Relaxed structures from a DFT study of these cases:
- the reaction Hf* + CO(g) → Hf(CO)* at a top Hf atom (originally bonded to 5 F and 1 O) on amorphous HfO2 with 6.7 F per nm²
- the reaction Hf(CO)* + 4 F* → Hf vacancy + HfF4(CO)(g) at a top Hf atom (originally bonded to 5 F and 1 O) on amorphous HfO2 with 6.7 F per nm²
- the reaction Hf* + 4 F* → Hf vacancy + HfF4(g) at a top Hf atom (originally bonded to 5 F and 1 O) on amorphous HfO2 with 6.7 F per nm²
- the reaction Hf* + 4 F* + CO(g) → Hf vacancy + HfF4(CO)(g) at a top Hf atom (originally bonded to 5 F and 1 O) on amorphous HfO2 with 6.7 F per nm²
- a top Hf atom (originally bonded to 5 F and 1 O) carrying 1 CO on amorphous HfO2 with 6.7 F per nm²

They can include metastable forms and reference structures, such as a clean host or a free molecule. Learned potentials proposed many of the starting structures, and made any amorphous part.

A slab (CF8H6Hf28O56), relaxed in r2SCAN+rVV10 with the first 49 atoms held:
99
Lattice="11.0452 0 0 -0.3012 10.8186 0 0 0 32.5" pbc="T T F"
H 3.936 6.808 6
O 4.147 7.473 6.655
H 0.503 1.544 7.021
H 2.618 3.776 7.005
O 1.034 0.885 7.479
O 1.971 3.436 7.627
H 6.892 8.544 7.691
O 1.544 9.102 7.869
O 9.528 8.735 8.066
Hf 3.057 7.979 8.209
H 4.377 10.627 8.22
O 2.018 6.307 8.3
O 4.565 9.685 8.312
O 6.901 8.257 8.61
Hf -0.088 9.996 8.559
O 10.165 4.413 8.75
Hf 2.333 1.742 8.914
O 4.261 1.958 8.916
Hf 1.026 4.792 8.981
H 6.879 6.044 8.958
O 9.872 0.572 9.287
O 6.962 5.309 9.578
O 7.571 2.533 9.751
Hf 8.725 8.243 9.782
O 1.72 0.124 9.932
Hf 5.617 9.168 10.042
O 1.548 3.061 10.13
Hf 8.717 4.309 10.109
O 3.958 7.954 10.117
Hf 5.618 2.347 10.356
O 9.403 6.454 10.389
O 10.53 9.066 10.431
O 5.564 0.263 10.567
Hf 8.797 1.012 10.78
O 7.66 9.826 10.836
O 0.983 5.385 10.872
O 5.046 4.194 10.951
O 6.887 7.56 10.973
O 9.74 2.813 11.216
Hf 6.206 5.764 11.69
O 1.466 8.172 11.661
Hf 0.733 10.249 11.7
Hf -0.152 6.857 11.828
Hf 0.517 3.438 11.92
O 7.726 4.499 11.956
O 4.279 2.079 12.061
O 6.846 1.814 12.203
Hf 3.387 7.977 12.179
O 5.192 9.052 12.168
O 9.946 0.188 12.268
O 0.976 1.499 12.356
O 4.178 6.145 12.358
O 10.298 5.042 12.613
O 2.768 10.195 12.584
Hf 5.159 0.322 12.65
Hf 7.389 8.704 12.745
Hf 4.036 3.963 12.808
O 9.404 8.122 12.821
O 2.05 4.107 13.198
O 6.864 6.833 13.381
O 6.701 10.458 13.516
Hf 7.388 3.178 13.608
O 5.777 4.396 13.641
O 0.41 9.896 13.733
O 0.397 6.857 13.937
Hf 10.734 1.061 14.001
O 2.974 8.094 14.235
O 8.798 1.776 14.339
O -0.043 3.143 14.256
O 3.798 2.747 14.543
O 4.439 0.133 14.551
Hf 10.297 5.131 14.598
O 8.31 4.728 14.752
Hf 10.121 8.607 14.776
Hf 2.223 10.111 14.757
O 7.848 8.66 14.925
O 1.535 1.179 15.033
O 6.409 1.911 14.992
Hf 1.918 3.306 15.135
Hf 7.786 0.227 15.186
Hf 7.469 6.583 15.24
O 3.336 5.195 15.427
Hf 1.914 6.854 15.403
O 9.51 10.51 15.358
O 9.47 6.815 15.621
F 5.464 7.093 15.731
O 0.853 5.025 15.839
Hf 4.63 1.625 15.914
O 0.951 8.611 15.864
F 3.366 0.015 16.647
F 6.453 0.148 16.737
F 5.225 3.526 16.801
F 2.873 2.627 16.864
Hf 4.609 5.507 16.877
F 6.771 5.536 16.917
F 3.113 7.084 17.09
F 3.891 5.026 18.577
C 5.288 7.394 18.581
O 5.389 8.216 19.337

A slab (CF8H6Hf28O56), relaxed in r2SCAN+rVV10 with the first 49 atoms held:
99
Lattice="11.0452 0 0 -0.3012 10.8186 0 0 0 32.5" pbc="T T F"
H 3.936 6.808 6
O 4.147 7.473 6.655
H 0.503 1.544 7.021
H 2.618 3.776 7.005
O 1.034 0.885 7.479
O 1.971 3.436 7.627
H 6.892 8.544 7.691
O 1.544 9.102 7.869
O 9.528 8.735 8.066
Hf 3.057 7.979 8.209
H 4.377 10.627 8.22
O 2.018 6.307 8.3
O 4.565 9.685 8.312
O 6.901 8.257 8.61
Hf -0.088 9.996 8.559
O 10.165 4.413 8.75
Hf 2.333 1.742 8.914
O 4.261 1.958 8.916
Hf 1.026 4.792 8.981
H 6.879 6.044 8.958
O 9.872 0.572 9.287
O 6.962 5.309 9.578
O 7.571 2.533 9.751
Hf 8.725 8.243 9.782
O 1.72 0.124 9.932
Hf 5.617 9.168 10.042
O 1.548 3.061 10.13
Hf 8.717 4.309 10.109
O 3.958 7.954 10.117
Hf 5.618 2.347 10.356
O 9.403 6.454 10.389
O 10.53 9.066 10.431
O 5.564 0.263 10.567
Hf 8.797 1.012 10.78
O 7.66 9.826 10.836
O 0.983 5.385 10.872
O 5.046 4.194 10.951
O 6.887 7.56 10.973
O 9.74 2.813 11.216
Hf 6.206 5.764 11.69
O 1.466 8.172 11.661
Hf 0.733 10.249 11.7
Hf -0.152 6.857 11.828
Hf 0.517 3.438 11.92
O 7.726 4.499 11.956
O 4.279 2.079 12.061
O 6.846 1.814 12.203
Hf 3.387 7.977 12.179
O 5.192 9.052 12.168
O 9.938 0.164 12.276
O 0.958 1.464 12.342
O 4.184 6.127 12.311
Hf 5.173 0.312 12.626
O 10.31 5.039 12.594
O 2.774 10.186 12.568
Hf 4.055 4.014 12.811
O 9.419 8.11 12.799
Hf 7.38 8.668 12.771
O 2.099 3.784 13.129
O 6.824 6.836 13.436
O 6.693 10.455 13.502
Hf 7.44 3.144 13.614
O 5.775 4.31 13.727
O 0.436 9.909 13.743
O 0.429 6.868 13.903
Hf 10.763 1.054 13.99
O -0.066 3.142 14.231
O 3.021 8.134 14.241
O 8.829 1.709 14.284
O 4.432 0.133 14.525
Hf 10.278 5.152 14.573
O 3.216 5.215 14.749
Hf 2.231 10.09 14.744
O 8.349 4.657 14.76
Hf 10.103 8.583 14.75
O 7.905 8.737 14.87
O 1.594 1.242 15.079
O 6.518 1.849 15.052
O 3.963 2.89 15.053
Hf 1.867 3.327 15.103
Hf 7.889 0.114 15.159
Hf 7.405 6.463 15.393
Hf 1.929 6.844 15.357
O 9.602 10.511 15.391
O 9.464 6.802 15.536
F 5.265 6.585 15.643
O 0.836 5.041 15.78
O 1.016 8.605 15.853
Hf 4.886 1.362 16.024
Hf 4.446 4.75 16.235
F 6.492 4.704 16.386
F 3.1 10.809 16.693
F 6.181 10.811 16.704
F 2.714 3.781 17.017
F 3.11 6.361 17.002
F 7.286 7.131 17.208
F 5.03 2.893 17.404
C 5.058 5.507 18.561
O 5.358 5.865 19.577

A slab (CF8H6Hf28O56), relaxed in r2SCAN+rVV10 with the first 49 atoms held:
99
Lattice="11.0452 0 0 -0.3012 10.8186 0 0 0 32.5" pbc="T T F"
H 3.936 6.808 6
O 4.147 7.473 6.655
H 0.503 1.544 7.021
H 2.618 3.776 7.005
O 1.034 0.885 7.479
O 1.971 3.436 7.627
H 6.892 8.544 7.691
O 1.544 9.102 7.869
O 9.528 8.735 8.066
Hf 3.057 7.979 8.209
H 4.377 10.627 8.22
O 2.018 6.307 8.3
O 4.565 9.685 8.312
O 6.901 8.257 8.61
Hf -0.088 9.996 8.559
O 10.165 4.413 8.75
Hf 2.333 1.742 8.914
O 4.261 1.958 8.916
Hf 1.026 4.792 8.981
H 6.879 6.044 8.958
O 9.872 0.572 9.287
O 6.962 5.309 9.578
O 7.571 2.533 9.751
Hf 8.725 8.243 9.782
O 1.72 0.124 9.932
Hf 5.617 9.168 10.042
O 1.548 3.061 10.13
Hf 8.717 4.309 10.109
O 3.958 7.954 10.117
Hf 5.618 2.347 10.356
O 9.403 6.454 10.389
O 10.53 9.066 10.431
O 5.564 0.263 10.567
Hf 8.797 1.012 10.78
O 7.66 9.826 10.836
O 0.983 5.385 10.872
O 5.046 4.194 10.951
O 6.887 7.56 10.973
O 9.74 2.813 11.216
Hf 6.206 5.764 11.69
O 1.466 8.172 11.661
Hf 0.733 10.249 11.7
Hf -0.152 6.857 11.828
Hf 0.517 3.438 11.92
O 7.726 4.499 11.956
O 4.279 2.079 12.061
O 6.846 1.814 12.203
Hf 3.387 7.977 12.179
O 5.192 9.052 12.168
O 9.943 0.181 12.27
O 0.973 1.47 12.342
O 4.209 6.107 12.342
Hf 5.182 0.3 12.628
O 10.31 5.031 12.585
O 2.779 10.178 12.551
Hf 4.05 3.984 12.807
O 9.415 8.111 12.784
Hf 7.389 8.654 12.763
O 2.114 3.819 13.127
O 6.829 6.816 13.431
O 6.722 10.452 13.477
Hf 7.461 3.118 13.641
O 0.429 9.914 13.719
O 5.716 4.238 13.946
O 0.401 6.865 13.902
Hf 10.776 1.06 13.991
O -0.046 3.144 14.219
O 3.009 8.109 14.225
O 8.834 1.719 14.297
O 4.166 10.815 14.525
Hf 10.288 5.153 14.569
O 8.352 4.671 14.712
Hf 10.133 8.569 14.745
Hf 2.206 10.042 14.741
O 3.233 5.182 14.83
O 7.904 8.721 14.856
O 6.508 1.794 15.032
O 3.945 2.732 14.966
Hf 7.899 0.087 15.15
O 1.584 1.226 15.082
Hf 1.888 3.32 15.12
Hf 7.438 6.541 15.413
Hf 1.96 6.814 15.404
O 9.603 10.503 15.371
F 5.282 6.489 15.584
O 9.485 6.801 15.568
O 0.846 5.015 15.789
O 0.981 8.626 15.8
Hf 4.876 1.231 16.006
Hf 4.726 4.511 15.958
F 6.694 4.808 16.521
F 6.182 10.748 16.687
F 3.061 10.766 16.689
F 2.88 3.757 16.942
F 2.817 6.842 17.141
F 7.231 7.344 17.155
F 5.195 2.832 17.278
C 4.665 5.549 18.209
O 4.72 5.995 19.234

A slab (CF8H6Hf28O56), relaxed in r2SCAN+rVV10 with the first 49 atoms held:
99
Lattice="11.0452 0 0 -0.3012 10.8186 0 0 0 32.5" pbc="T T F"
H 3.936 6.808 6
O 4.147 7.473 6.655
H 0.503 1.544 7.021
H 2.618 3.776 7.005
O 1.034 0.885 7.479
O 1.971 3.436 7.627
H 6.892 8.544 7.691
O 1.544 9.102 7.869
O 9.528 8.735 8.066
Hf 3.057 7.979 8.209
H 4.377 10.627 8.22
O 2.018 6.307 8.3
O 4.565 9.685 8.312
O 6.901 8.257 8.61
Hf -0.088 9.996 8.559
O 10.165 4.413 8.75
Hf 2.333 1.742 8.914
O 4.261 1.958 8.916
Hf 1.026 4.792 8.981
H 6.879 6.044 8.958
O 9.872 0.572 9.287
O 6.962 5.309 9.578
O 7.571 2.533 9.751
Hf 8.725 8.243 9.782
O 1.72 0.124 9.932
Hf 5.617 9.168 10.042
O 1.548 3.061 10.13
Hf 8.717 4.309 10.109
O 3.958 7.954 10.117
Hf 5.618 2.347 10.356
O 9.403 6.454 10.389
O 10.53 9.066 10.431
O 5.564 0.263 10.567
Hf 8.797 1.012 10.78
O 7.66 9.826 10.836
O 0.983 5.385 10.872
O 5.046 4.194 10.951
O 6.887 7.56 10.973
O 9.74 2.813 11.216
Hf 6.206 5.764 11.69
O 1.466 8.172 11.661
Hf 0.733 10.249 11.7
Hf -0.152 6.857 11.828
Hf 0.517 3.438 11.92
O 7.726 4.499 11.956
O 4.279 2.079 12.061
O 6.846 1.814 12.203
Hf 3.387 7.977 12.179
O 5.192 9.052 12.168
O 9.946 0.187 12.264
O 0.979 1.481 12.334
O 4.202 6.101 12.363
Hf 5.181 0.293 12.627
O 10.308 5.029 12.586
O 2.785 10.173 12.55
Hf 4.024 3.955 12.778
O 9.412 8.119 12.774
Hf 7.394 8.664 12.757
O 2.104 3.918 13.14
O 6.853 6.829 13.422
O 6.707 10.461 13.494
Hf 7.486 3.129 13.627
O 0.42 9.91 13.704
O 5.731 4.288 13.879
O 0.39 6.874 13.907
Hf 10.779 1.061 13.986
O -0.048 3.139 14.235
O 2.987 8.091 14.231
O 8.825 1.725 14.285
O 4.456 0.04 14.523
Hf 10.282 5.158 14.574
O 8.341 4.687 14.713
Hf 10.137 8.589 14.741
Hf 2.195 10.05 14.739
O 7.907 8.741 14.85
O 3.948 2.785 14.917
O 1.596 1.188 15.024
O 6.49 1.863 15.056
O 3.21 5.165 15.092
Hf 7.883 0.12 15.159
Hf 1.865 3.307 15.187
Hf 7.468 6.631 15.425
O 9.587 10.523 15.366
F 5.319 6.514 15.519
Hf 1.925 6.835 15.453
O 9.501 6.822 15.583
Hf 4.896 4.511 15.824
O 0.816 5.033 15.815
O 0.947 8.664 15.798
Hf 4.82 1.27 16.007
F 6.756 4.929 16.6
F 3.061 10.757 16.683
F 6.137 10.797 16.677
F 2.475 3.116 17.053
F 7.208 7.486 17.131
F 5.142 2.933 17.236
F 2.696 7.017 17.213
C 4.33 5.384 18.09
O 4.23 5.648 19.173
